Relaxed structures from a DFT study of interstitial H in amorphous In-Zn oxide (In:Zn = 5:1)

They can include metastable forms and reference structures, such as a clean host or a free molecule. Learned potentials proposed many of the starting structures, and made any amorphous part.

A periodic cell (HIn60O102Zn12, charge +1), relaxed in HSE06:
175
Lattice="13.2354 0 0 0 13.2354 0 0 0 13.2354" pbc="T T T"
O 10.93 3.019 0.075
O 3.438 4.326 0.104
Zn 0.019 6.313 0.306
In 6.86 6.235 0.418
O 0.735 11.709 0.413
In 7.583 13.033 0.601
In 12.873 3.019 0.749
O 4.874 6.91 0.828
O 8.592 1.561 0.935
O 9.063 8.579 0.87
O 11.306 10.46 0.876
O 6.77 4.089 1.037
In 4.112 8.901 1.086
O 5.589 12.826 1.139
O 0.143 1.004 1.218
O 11.186 6.214 1.164
O 1.573 6.313 1.343
In 11.16 8.425 1.267
Zn 4.935 3.534 1.352
In 12.119 12.354 1.414
O 3.516 2.095 1.516
O 3.886 10.905 1.6
O 1.561 9.412 1.723
Zn 2.469 4.69 1.812
O 6.316 9.411 1.785
H 9.938 0.588 1.894
In 1.891 11.408 2.16
O 0.977 3.572 2.315
In 7.86 2.923 2.433
O 10.584 0.201 2.521
O 7.027 6.679 2.525
O 7.877 12.05 2.47
In 8.104 8.508 2.653
In 4.498 0.744 2.766
In 1.633 1.614 2.775
O 11.509 3.577 2.818
O 4.191 4.706 2.805
In 1.346 7.643 2.844
In 5.949 11.196 2.864
In 10.517 5.502 2.99
O 12.388 8.116 3.042
O 2.607 13.051 3.037
In 4.996 6.553 3.05
O 3.537 8.014 3.125
O 13.18 11.786 3.221
O 5.963 2.29 3.344
O 8.746 4.53 3.419
O 9.521 7.299 3.764
O 8.737 1.718 3.932
In 10.824 1.938 3.94
In 9.36 12.192 3.947
O 13.074 1.685 4.053
In 12.566 9.964 4.147
O 10.511 10.487 4.054
In 13.116 3.92 4.198
O 3.098 2.099 4.327
O 0.976 5.839 4.34
O 7.807 9.664 4.311
O 5.458 12.818 4.282
Zn 4.347 3.531 4.35
O 5.034 10.112 4.524
In 7.914 6.044 4.591
O 1.182 8.779 4.646
In 6.973 1.02 4.829
O 11.47 5.367 4.889
In 3.196 9.162 4.938
O 5.929 6.707 5.003
In 12.922 13.063 5.019
O 10.85 0.157 5.204
In 12.668 7.055 5.19
In 9.619 9.079 5.351
In 6.36 8.743 5.583
O 8.101 12.646 5.562
O 3.785 4.825 5.682
O 11.657 8.698 5.838
O 13.08 11.12 5.901
Zn 5.028 11.545 5.946
Zn 2.281 1.938 6.033
O 11.087 2.846 6.077
O 8.253 7.717 6.138
O 0.827 3.481 6.156
In 1.84 5.338 6.241
O 1.23 0.356 6.314
Zn 10.172 4.548 6.264
O 6.399 2.301 6.376
O 8.17 4.926 6.39
O 4.092 8.086 6.488
O 3.172 10.681 6.497
In 4.81 6.126 6.904
In 10.188 1.137 6.983
O 0.226 6.468 7.046
O 6.563 10.132 7.043
In 1.557 11.774 7.122
O 9.832 10.331 7.277
In 11.975 10.063 7.422
In 7.955 11.658 7.404
O 5.552 12.552 7.57
In 5.248 1.311 7.744
O 3.33 2.006 7.736
In 12.789 2.821 7.731
In 7.237 3.615 7.84
O 10.301 5.709 7.893
In 8.362 6.637 7.87
Zn 3.655 9.295 7.941
O 12.04 0.904 7.964
O 2.855 5.71 8.048
O 8.996 0.024 8.207
O 9.189 2.815 8.249
O 6.192 7.151 8.176
O 5.281 4.499 8.442
O 0.032 11.278 8.537
In 12.102 6.392 8.6
Zn 6.678 9.177 8.816
O 11.532 8.551 8.894
O 2.743 12.282 8.941
O 1.197 2.805 9.142
In 3.304 3.811 9.057
Zn 4.735 11.797 9.226
O 6.563 1.901 9.277
O 12.121 4.176 9.266
O 7.879 5.14 9.342
O 4.916 9.861 9.348
O 8.405 8.086 9.408
O 2.314 8.996 9.376
In 9.686 9.78 9.403
O 7.809 10.832 9.439
In 2.177 0.981 9.53
In 9.922 4.292 9.627
In 2.146 6.897 9.615
In 11.862 13.02 9.732
In 8.629 1.356 9.772
In 5.942 5.977 9.911
In 1.397 10.982 10.125
O 0.152 6.778 10.19
O 10.707 11.4 10.284
O 3.678 2.155 10.406
O 10.664 1.297 10.466
O 4.168 7.057 10.518
O 0.597 13.139 10.572
O 2.364 4.994 10.674
In 0.495 3.994 10.837
Zn 5.553 1.232 10.889
O 10.556 5.98 10.853
Zn 7.365 11.962 10.918
O 5.427 12.513 10.932
In 12.175 8.339 10.961
In 3.95 9.141 11.062
O 8.863 3.119 11.183
In 8.917 7.231 11.331
O 13.228 10.056 11.289
O 10.18 8.965 11.449
O 8.025 0.456 11.623
O 5.846 5.224 11.816
O 2.712 10.757 11.751
O 7.082 7.76 12.104
In 7.147 3.594 12.223
O 1.085 2.458 12.27
In 10.385 11.019 12.333
In 9.946 1.444 12.432
In 3.724 6.106 12.4
O 3.02 0.295 12.478
O 5.575 2.267 12.486
In 0.966 0.294 12.612
In 3.358 2.372 12.563
O 12.803 4.735 12.572
O 5.221 9.971 12.551
O 8.603 5.533 12.716
O 2.841 8.15 12.652
O 8.211 11.262 12.654
In 10.61 4.97 12.758
In 4.298 11.924 12.819
O 11.047 12.945 12.92
O 12.706 8.069 13.018
In 1.112 9.592 12.953
In 7.225 9.525 13.124

A periodic cell (HIn60O102Zn12, charge +1), relaxed in r2SCAN:
175
Lattice="13.2354 0 0 0 13.2354 0 0 0 13.2354" pbc="T T T"
O 10.923 3.005 0.107
O 3.463 4.287 0.153
Zn 0.025 6.316 0.294
In 6.83 6.199 0.401
O 0.706 11.726 0.401
In 7.544 13.047 0.582
In 12.873 3.033 0.801
O 4.855 6.883 0.831
O 9.036 8.527 0.814
O 8.584 1.572 0.923
O 11.256 10.47 0.909
O 6.757 4.072 1.06
O 11.184 6.225 1.146
In 4.196 8.905 1.057
O 5.585 12.714 1.206
O 0.163 1.01 1.254
O 1.602 6.293 1.306
In 11.16 8.425 1.266
Zn 4.945 3.458 1.406
O 3.671 10.858 1.404
In 12.107 12.372 1.416
O 3.537 2.007 1.537
Zn 2.492 4.684 1.84
O 1.234 9.445 1.827
O 6.314 9.434 1.76
H 9.927 0.649 1.882
In 1.82 11.404 2.186
O 1.027 3.566 2.345
In 7.881 2.924 2.441
O 10.609 0.286 2.494
O 7.005 6.652 2.528
O 7.986 12.109 2.465
In 8.095 8.472 2.618
In 4.519 0.634 2.792
In 1.673 1.593 2.797
O 11.561 3.618 2.787
O 4.196 4.661 2.839
In 1.323 7.615 2.83
In 10.561 5.548 3.002
In 4.957 6.536 3.057
O 3.504 8.035 3.092
O 12.328 8.031 3.085
In 6.223 11.13 3.056
O 2.604 12.992 3.135
O 13.127 11.825 3.241
O 5.968 2.265 3.35
O 8.798 4.526 3.429
O 9.504 7.325 3.766
In 10.858 1.988 3.939
O 8.764 1.728 3.958
O 10.5 10.483 4.029
In 9.445 12.266 3.958
O 13.096 1.704 4.072
In 12.567 9.95 4.112
In 13.158 3.933 4.21
O 7.721 9.701 4.249
O 1.014 5.845 4.337
O 5.513 12.775 4.345
O 3.144 2.063 4.356
Zn 4.411 3.483 4.387
O 5.007 10.096 4.524
In 7.899 6.027 4.576
O 1.141 8.737 4.679
In 6.99 1.033 4.857
O 11.49 5.375 4.912
In 3.156 9.165 4.929
O 5.904 6.675 5.006
In 12.945 13.081 5.047
O 10.87 0.172 5.198
In 12.691 7.076 5.213
In 9.592 9.108 5.336
In 6.308 8.71 5.598
O 8.136 12.657 5.572
O 3.813 4.771 5.709
O 11.63 8.707 5.841
O 13.108 11.113 5.893
Zn 5.024 11.516 5.987
Zn 2.313 1.95 6.053
O 11.087 2.864 6.053
O 8.22 7.741 6.112
O 0.859 3.483 6.168
In 1.871 5.345 6.248
Zn 10.171 4.557 6.254
O 1.232 0.397 6.37
O 6.376 2.331 6.38
O 8.164 4.936 6.393
O 4.081 8.074 6.477
O 3.176 10.68 6.499
In 4.822 6.105 6.928
In 10.159 1.157 6.964
O 6.531 10.138 7.028
O 0.265 6.488 7.07
In 1.563 11.787 7.139
O 9.805 10.34 7.26
In 11.968 10.073 7.411
In 7.927 11.669 7.414
O 5.588 12.541 7.596
In 12.813 2.81 7.73
In 5.251 1.305 7.763
O 3.332 2.006 7.762
O 12.03 0.901 7.92
In 7.228 3.633 7.865
O 10.302 5.716 7.875
In 8.366 6.652 7.858
Zn 3.637 9.282 7.935
O 2.873 5.707 8.069
O 9.01 0.013 8.219
O 9.187 2.82 8.231
O 6.193 7.177 8.182
O 5.302 4.521 8.478
O 13.225 11.32 8.545
In 12.104 6.394 8.603
Zn 6.662 9.176 8.815
O 11.536 8.552 8.893
O 2.758 12.273 8.947
In 3.325 3.822 9.088
O 1.216 2.821 9.166
Zn 4.732 11.79 9.243
O 6.57 1.913 9.299
O 12.122 4.177 9.259
O 4.9 9.856 9.329
O 7.901 5.166 9.366
O 8.4 8.093 9.402
O 2.28 9.006 9.354
In 9.677 9.783 9.396
O 7.779 10.823 9.442
In 2.203 0.981 9.566
In 9.936 4.289 9.628
In 2.136 6.905 9.617
In 11.861 13.015 9.694
In 8.635 1.355 9.772
In 5.969 6.024 9.965
In 1.362 10.987 10.133
O 0.149 6.745 10.22
O 10.668 11.42 10.265
O 10.687 1.321 10.443
O 3.722 2.173 10.425
O 4.159 7.063 10.533
O 0.59 13.147 10.557
O 2.376 5.01 10.727
Zn 5.556 1.221 10.898
In 0.487 4.004 10.851
O 10.581 5.996 10.851
Zn 7.37 11.961 10.917
O 5.43 12.505 10.941
In 12.167 8.328 10.97
In 3.932 9.138 11.055
O 8.877 3.113 11.185
In 8.916 7.217 11.329
O 13.178 10.081 11.316
O 10.165 8.971 11.451
O 8.027 0.455 11.626
O 2.692 10.749 11.728
O 5.813 5.168 11.832
O 7.035 7.721 12.046
In 7.146 3.546 12.242
O 1.085 2.469 12.287
In 10.405 11.021 12.32
O 2.995 0.29 12.396
In 9.964 1.438 12.421
In 3.654 6.081 12.415
O 5.601 2.178 12.55
O 5.244 9.959 12.512
In 0.926 0.31 12.605
In 3.362 2.352 12.585
O 12.793 4.733 12.59
O 8.222 11.269 12.647
O 8.586 5.505 12.705
O 2.812 8.16 12.678
In 10.602 4.954 12.76
In 4.263 11.911 12.819
O 11.106 12.954 12.876
O 12.706 8.066 13.022
In 1.112 9.611 12.984
In 7.242 9.509 13.069

A periodic cell (HIn60O102Zn12, charge +1), relaxed in HSE06:
175
Lattice="13.2354 0 0 0 13.2354 0 0 0 13.2354" pbc="T T T"
O 10.937 3.011 0.08
O 3.466 4.313 0.13
Zn 0.022 6.319 0.307
In 6.85 6.203 0.413
O 0.71 11.734 0.389
In 7.576 13.025 0.59
In 12.876 3.018 0.785
O 4.88 6.91 0.834
O 8.604 1.544 0.931
O 9.074 8.577 0.872
O 11.278 10.48 0.893
O 6.776 4.068 1.045
In 4.22 8.932 1.057
O 5.599 12.764 1.075
O 0.172 1.01 1.24
O 11.177 6.225 1.171
O 1.577 6.31 1.349
In 11.183 8.44 1.269
O 3.659 10.873 1.349
Zn 4.958 3.468 1.409
In 12.117 12.375 1.401
O 3.546 2.033 1.527
Zn 2.481 4.691 1.811
O 1.268 9.456 1.809
O 6.329 9.455 1.799
H 9.951 0.639 1.901
In 1.829 11.416 2.159
O 1.014 3.56 2.328
In 7.881 2.895 2.43
O 10.625 0.271 2.512
O 7.004 6.65 2.528
O 7.992 12.102 2.478
In 8.11 8.437 2.639
In 4.569 0.584 2.661
In 1.686 1.601 2.793
O 11.544 3.601 2.81
O 4.203 4.692 2.819
In 1.329 7.649 2.839
In 10.531 5.514 3
In 4.966 6.559 3.053
O 3.522 8.052 3.097
O 12.336 8.075 3.087
O 2.641 13.015 3.055
In 6.324 11.073 3.184
O 13.136 11.816 3.234
O 5.989 2.188 3.268
O 8.762 4.518 3.41
O 9.491 7.289 3.794
O 8.766 1.717 3.962
In 10.852 1.983 3.962
In 9.463 12.272 3.966
O 13.089 1.701 4.067
In 12.562 9.959 4.13
O 10.493 10.486 4.067
In 13.154 3.925 4.199
O 7.725 9.65 4.27
O 5.5 12.756 4.285
O 3.057 2.102 4.375
Zn 4.261 3.533 4.362
O 0.978 5.839 4.352
In 7.894 6.009 4.588
O 5.027 10.071 4.579
O 1.161 8.748 4.672
In 6.977 1.009 4.821
O 11.47 5.37 4.898
In 3.171 9.147 4.945
O 5.914 6.673 5.006
In 12.934 13.073 5.023
O 10.867 0.181 5.224
In 12.661 7.064 5.195
In 9.599 9.093 5.356
O 8.078 12.588 5.518
O 3.751 4.837 5.694
In 6.317 8.686 5.653
O 11.633 8.699 5.845
O 13.078 11.116 5.894
Zn 4.993 11.526 5.983
Zn 2.257 1.947 6.078
O 11.083 2.862 6.08
O 8.233 7.737 6.138
O 0.816 3.494 6.19
O 1.221 0.356 6.334
Zn 10.18 4.567 6.272
In 1.817 5.354 6.269
O 6.4 2.299 6.363
O 8.169 4.934 6.395
O 4.094 8.072 6.489
O 3.15 10.664 6.504
In 4.795 6.103 6.924
In 10.192 1.171 7
O 6.566 10.131 7.05
O 0.214 6.488 7.061
In 1.544 11.773 7.132
O 9.82 10.332 7.275
In 11.968 10.061 7.415
In 7.958 11.657 7.395
O 5.54 12.553 7.57
In 5.245 1.314 7.736
O 3.329 2.009 7.759
In 12.797 2.828 7.763
In 7.234 3.615 7.841
O 10.294 5.72 7.903
In 8.358 6.645 7.873
Zn 3.636 9.277 7.946
O 12.039 0.916 7.971
O 2.845 5.706 8.074
O 8.968 0.047 8.176
O 6.186 7.152 8.17
O 9.188 2.826 8.253
O 5.278 4.501 8.445
O 0.016 11.276 8.538
In 12.093 6.401 8.617
Zn 6.68 9.192 8.834
O 11.528 8.559 8.904
O 2.734 12.283 8.939
In 3.299 3.813 9.077
O 1.203 2.806 9.174
Zn 4.717 11.79 9.222
O 6.559 1.909 9.267
O 12.118 4.182 9.282
O 7.874 5.144 9.342
O 4.906 9.853 9.337
O 8.396 8.086 9.419
O 2.299 8.98 9.371
In 9.685 9.778 9.408
O 7.814 10.838 9.437
In 2.194 0.978 9.575
In 9.916 4.296 9.639
In 2.135 6.894 9.638
In 11.863 13.024 9.736
In 8.619 1.356 9.769
In 5.944 5.979 9.92
In 1.379 10.979 10.124
O 0.141 6.775 10.208
O 10.705 11.404 10.277
O 3.695 2.178 10.416
O 10.654 1.299 10.452
O 4.169 7.052 10.536
O 0.589 13.145 10.571
O 2.362 5.004 10.709
Zn 5.552 1.228 10.885
In 0.493 3.997 10.862
O 10.554 5.977 10.863
Zn 7.36 11.961 10.918
O 5.427 12.511 10.91
In 12.18 8.351 10.974
In 3.949 9.132 11.059
O 8.859 3.116 11.184
In 8.923 7.229 11.346
O 13.23 10.061 11.316
O 10.179 8.97 11.453
O 8.023 0.457 11.613
O 2.715 10.747 11.703
O 5.846 5.213 11.82
O 7.094 7.752 12.128
In 7.144 3.576 12.23
O 1.089 2.469 12.288
In 10.4 11.028 12.328
O 3.012 0.306 12.395
In 9.95 1.446 12.423
In 3.71 6.101 12.418
O 5.585 2.244 12.494
O 5.264 9.952 12.512
In 0.962 0.313 12.611
In 3.371 2.37 12.577
O 12.801 4.734 12.595
O 8.605 5.52 12.724
O 2.842 8.163 12.681
O 8.229 11.269 12.65
In 10.613 4.966 12.774
In 4.276 11.911 12.78
O 11.067 12.957 12.897
O 12.707 8.07 13.022
In 1.142 9.608 12.981
In 7.254 9.532 13.125

A periodic cell (HIn60O102Zn12, charge -1), relaxed in r2SCAN:
175
Lattice="13.2354 0 0 0 13.2354 0 0 0 13.2354" pbc="T T T"
O 10.919 2.999 0.103
O 3.37 4.345 0.111
Zn 13.231 6.33 0.324
In 6.8 6.248 0.4
O 0.758 11.674 0.526
In 7.589 13.126 0.614
O 8.309 1.863 0.676
In 12.88 3.046 0.755
O 4.811 6.919 0.838
O 9.016 8.535 0.819
O 11.27 10.453 0.853
O 6.67 4.175 1.106
In 3.993 8.884 1.108
O 5.56 12.904 1.092
O 0.091 1.022 1.236
O 11.187 6.21 1.151
Zn 4.863 3.601 1.347
O 1.57 6.303 1.323
In 11.119 8.428 1.27
O 3.504 2.158 1.489
In 12.087 12.337 1.453
O 3.92 10.916 1.592
O 1.681 9.301 1.681
O 6.29 9.389 1.773
Zn 2.425 4.682 1.857
O 10.507 0.03 2.411
In 7.804 2.988 2.446
O 0.933 3.586 2.354
In 1.915 11.301 2.357
O 7.786 12.061 2.428
O 7.002 6.681 2.534
In 8.076 8.517 2.635
In 4.493 0.791 2.734
In 1.602 1.638 2.779
O 11.474 3.57 2.797
O 4.13 4.715 2.846
In 5.862 11.198 2.822
O 2.619 13.129 2.809
In 1.326 7.576 2.883
In 10.524 5.52 2.994
O 12.382 8.122 2.986
In 4.971 6.557 3.073
O 3.5 7.997 3.184
O 13.146 11.758 3.265
O 5.933 2.333 3.391
O 8.746 4.554 3.43
In 10.807 1.731 3.549
O 9.523 7.323 3.734
In 9.363 12.161 3.832
O 8.711 1.722 3.859
O 13.029 1.654 4.028
O 10.513 10.442 4.035
H 2.303 10.753 4.116
In 12.568 9.915 4.179
O 3.114 2.089 4.316
In 12.999 3.835 4.311
O 0.951 5.731 4.342
O 7.804 9.668 4.308
O 5.409 12.837 4.276
Zn 4.409 3.499 4.364
O 5.057 10.129 4.533
In 7.912 6.059 4.595
In 6.981 0.984 4.806
O 1.061 8.549 4.779
O 11.443 5.392 4.906
In 3.101 9.286 4.917
O 5.919 6.685 5.024
In 12.878 13.04 5.035
O 10.817 0.212 5.16
In 12.716 7.033 5.268
In 9.603 9.075 5.35
O 8.091 12.581 5.484
In 6.32 8.747 5.571
O 3.842 4.753 5.72
O 11.622 8.659 5.879
O 13.081 11.087 5.933
Zn 5.029 11.558 5.929
Zn 2.32 1.919 6.032
O 8.236 7.701 6.13
O 1.269 0.327 6.232
O 11.25 2.955 6.205
O 0.895 3.421 6.181
In 1.881 5.29 6.211
Zn 10.182 4.553 6.287
O 6.417 2.286 6.361
O 8.184 4.917 6.392
O 4.071 8.109 6.444
O 3.239 10.709 6.617
In 10.233 1.209 6.926
In 4.814 6.144 6.913
O 0.248 6.37 7.11
O 6.592 10.099 7.064
In 1.577 11.788 7.139
O 9.819 10.329 7.276
In 11.967 10.059 7.441
In 7.953 11.671 7.375
O 5.606 12.532 7.559
In 5.258 1.295 7.737
O 3.335 1.982 7.742
In 12.813 2.819 7.763
In 7.236 3.611 7.838
O 12.088 0.858 7.918
O 10.297 5.72 7.916
In 8.354 6.639 7.878
Zn 3.68 9.274 7.943
O 2.876 5.719 8.034
O 9.024 0.049 8.136
O 9.204 2.826 8.219
O 6.186 7.156 8.203
O 5.299 4.492 8.449
In 12.1 6.375 8.648
O 0.023 11.303 8.558
Zn 6.678 9.166 8.828
O 11.531 8.543 8.91
In 3.311 3.809 9.032
O 2.766 12.294 8.976
O 1.219 2.791 9.177
Zn 4.75 11.795 9.214
O 6.588 1.89 9.27
O 12.126 4.18 9.321
O 7.893 5.14 9.353
O 8.392 8.088 9.423
O 2.306 9.01 9.368
In 9.662 9.783 9.398
O 4.925 9.863 9.353
O 7.79 10.851 9.441
In 9.927 4.288 9.642
In 2.147 6.905 9.604
In 2.208 0.967 9.666
In 8.664 1.348 9.74
In 11.879 13.012 9.709
In 5.964 5.951 9.961
In 1.393 10.983 10.137
O 0.164 6.776 10.235
O 10.667 11.422 10.241
O 10.704 1.333 10.424
O 3.729 2.203 10.408
O 4.183 7.052 10.496
O 0.589 13.119 10.606
O 2.373 5.001 10.671
Zn 5.565 1.259 10.877
In 0.499 4.002 10.855
O 10.566 6.022 10.868
Zn 7.365 11.969 10.927
O 5.434 12.537 10.915
In 12.157 8.339 10.981
In 3.948 9.139 11.063
O 8.901 3.124 11.176
O 13.17 10.101 11.301
In 8.903 7.242 11.37
O 10.158 8.989 11.451
O 8.089 0.443 11.597
O 2.688 10.755 11.775
O 5.847 5.163 11.859
O 7.026 7.763 12.066
O 2.967 0.305 12.337
O 1.071 2.453 12.274
In 10.398 11.049 12.302
In 9.994 1.413 12.424
In 7.22 3.479 12.375
In 3.674 6.105 12.384
O 5.559 2.233 12.507
O 5.206 10.002 12.532
In 3.346 2.381 12.563
O 12.787 4.751 12.581
O 2.794 8.128 12.587
In 0.905 0.251 12.668
O 8.585 5.519 12.749
O 8.215 11.292 12.665
In 10.592 4.951 12.756
In 4.266 11.954 12.824
O 11.225 12.954 12.784
O 12.688 8.081 13.027
In 1.071 9.629 12.973
In 7.193 9.548 13.109

A periodic cell (HIn60O102Zn12, charge -1), relaxed in HSE06:
175
Lattice="13.2354 0 0 0 13.2354 0 0 0 13.2354" pbc="T T T"
O 10.927 3.006 0.105
O 3.364 4.366 0.08
Zn 13.222 6.322 0.325
In 6.822 6.256 0.41
O 0.761 11.666 0.523
In 7.593 13.113 0.624
O 8.308 1.835 0.696
In 12.9 3.016 0.697
O 4.833 6.932 0.834
O 11.292 10.453 0.829
O 9.047 8.577 0.868
O 6.681 4.174 1.085
In 4.003 8.889 1.102
O 5.569 12.905 1.078
O 0.095 1.008 1.203
O 11.181 6.202 1.177
Zn 4.862 3.632 1.331
In 11.138 8.435 1.261
O 1.539 6.309 1.356
In 12.086 12.334 1.441
O 3.513 2.187 1.477
O 3.935 10.912 1.59
O 1.704 9.312 1.665
Zn 2.409 4.682 1.833
O 6.305 9.403 1.79
O 0.91 3.569 2.314
In 7.79 2.985 2.441
In 1.927 11.304 2.352
O 7.787 12.053 2.432
O 6.996 6.692 2.527
O 10.549 13.232 2.481
In 4.495 0.802 2.699
In 8.081 8.507 2.652
O 2.623 13.146 2.74
In 1.592 1.639 2.77
O 4.127 4.743 2.825
In 5.86 11.205 2.822
O 11.438 3.557 2.857
In 1.326 7.609 2.876
In 10.504 5.502 3.01
O 12.391 8.161 2.972
In 4.977 6.571 3.069
O 3.512 8.007 3.176
O 13.154 11.744 3.254
O 5.926 2.329 3.377
O 8.708 4.567 3.413
In 10.79 1.72 3.575
O 8.696 1.721 3.843
O 9.508 7.3 3.759
In 9.356 12.142 3.843
O 13.036 1.651 4.018
O 10.508 10.441 4.075
H 2.31 10.755 4.11
In 12.559 9.918 4.182
O 5.406 12.852 4.243
O 3.081 2.094 4.304
Zn 4.357 3.513 4.333
In 12.998 3.833 4.296
O 7.821 9.636 4.324
O 0.936 5.711 4.357
O 5.071 10.139 4.542
In 7.909 6.058 4.612
In 6.98 0.983 4.792
O 1.073 8.54 4.768
O 11.442 5.4 4.909
In 3.117 9.284 4.909
O 5.931 6.704 5.016
In 12.868 13.03 5.003
O 10.827 0.24 5.2
In 12.729 7.025 5.271
In 9.613 9.046 5.359
O 8.079 12.572 5.473
In 6.333 8.759 5.582
O 3.827 4.787 5.697
O 11.633 8.645 5.878
O 13.054 11.088 5.924
Zn 5.017 11.575 5.919
Zn 2.287 1.904 6.026
O 1.252 0.298 6.207
O 0.873 3.418 6.183
In 1.865 5.272 6.216
O 8.242 7.699 6.154
O 11.243 2.957 6.27
Zn 10.2 4.572 6.311
O 6.444 2.266 6.363
O 8.192 4.918 6.399
O 4.088 8.12 6.433
O 3.216 10.702 6.607
In 4.801 6.154 6.896
In 10.263 1.207 6.974
O 0.235 6.356 7.111
O 6.62 10.108 7.068
In 1.558 11.774 7.122
O 9.835 10.32 7.29
In 11.97 10.047 7.437
In 7.989 11.664 7.365
O 5.564 12.548 7.546
In 5.256 1.306 7.721
O 3.341 1.997 7.721
In 12.805 2.829 7.781
In 7.243 3.604 7.829
O 10.293 5.729 7.947
In 8.347 6.636 7.891
Zn 3.683 9.276 7.938
O 12.093 0.87 7.991
O 2.873 5.717 8.023
O 9.005 0.065 8.132
O 6.177 7.137 8.195
O 9.196 2.828 8.255
O 5.287 4.478 8.432
O 0.059 11.248 8.54
In 12.102 6.375 8.653
Zn 6.691 9.184 8.829
O 11.529 8.545 8.914
In 3.303 3.797 9.019
O 2.742 12.305 8.965
O 1.21 2.779 9.168
Zn 4.736 11.798 9.202
O 6.574 1.886 9.256
O 12.129 4.184 9.335
O 7.876 5.132 9.34
O 8.392 8.086 9.432
O 2.331 8.985 9.376
In 9.674 9.78 9.407
O 4.928 9.863 9.355
O 7.821 10.859 9.436
In 2.182 0.966 9.647
In 2.152 6.891 9.601
In 8.645 1.35 9.75
In 9.914 4.292 9.655
In 11.868 13.029 9.77
In 5.943 5.923 9.926
In 1.411 10.971 10.123
O 0.164 6.803 10.216
O 10.703 11.403 10.265
O 3.696 2.184 10.396
O 10.67 1.323 10.457
O 4.185 7.042 10.499
O 2.361 4.989 10.633
O 0.589 13.111 10.626
In 0.506 3.996 10.847
Zn 5.558 1.252 10.871
O 10.544 5.994 10.886
Zn 7.352 11.966 10.924
O 5.424 12.53 10.908
In 12.169 8.358 10.975
In 3.955 9.137 11.059
O 8.879 3.133 11.189
O 13.222 10.077 11.292
In 8.911 7.243 11.37
O 10.168 8.979 11.45
O 8.064 0.446 11.589
O 5.868 5.198 11.843
O 2.704 10.755 11.761
O 7.073 7.782 12.118
O 1.085 2.444 12.255
In 10.365 11.05 12.318
O 3.003 0.306 12.381
In 9.958 1.434 12.441
In 7.201 3.51 12.354
In 3.721 6.122 12.385
O 5.549 2.275 12.468
O 5.212 9.992 12.533
In 3.354 2.389 12.553
O 12.792 4.741 12.569
O 2.821 8.13 12.593
In 0.965 0.23 12.679
O 8.2 11.29 12.669
In 10.594 4.956 12.778
O 8.598 5.536 12.763
In 4.283 11.94 12.82
O 11.123 12.954 12.832
O 12.69 8.076 13.017
In 1.087 9.626 12.97
In 7.196 9.556 13.14
